Relaxed structures from a DFT study of gaseous W(O)Me2; name: dimethyloxotungsten

They can include metastable forms and fragments. An ion may have rearranged or come apart. Learned potentials proposed many of the starting structures.

The neutral form of W(O)Me2 (2 C, 6 H, 1 O and 1 W atoms, triplet), relaxed in ωB97X-D3(BJ):
10
pbc="F F F"
W 0.786 -0.081 0.215
O 2.406 -0.247 0.659
C -0.278 1.711 0.678
H 0.346 2.442 1.201
H -1.146 1.496 1.317
H -0.656 2.189 -0.236
C -0.217 -1.66 -0.814
H -1.082 -2.016 -0.237
H 0.435 -2.518 -0.997
H -0.594 -1.315 -1.786

The cation of W(O)Me2 (2 C, 6 H, 1 O and 1 W atoms, charge +1, doublet), relaxed in ωB97X-D3(BJ):
10
pbc="F F F"
W 0.233 -0.363 0.802
O 1.857 -0.467 1.066
C -0.186 1.624 0.573
H 0.671 2.292 0.498
H -0.73 1.846 1.516
H -0.871 1.786 -0.268
C -0.155 -1.5 -0.852
H -0.686 -2.368 -0.404
H 0.712 -1.865 -1.4
H -0.846 -0.984 -1.529

The anion of W(O)Me2 (2 C, 6 H, 1 O and 1 W atoms, charge -1, doublet), relaxed in ωB97X-D3(BJ):
10
pbc="F F F"
W 0.719 0.029 0.222
O 2.349 0.096 0.728
C -0.537 1.751 0.601
H 0.041 2.525 1.121
H -1.4 1.497 1.236
H -0.922 2.192 -0.332
C 0.026 -1.772 -0.76
H -0.8 -2.247 -0.208
H 0.845 -2.5 -0.823
H -0.322 -1.572 -1.784
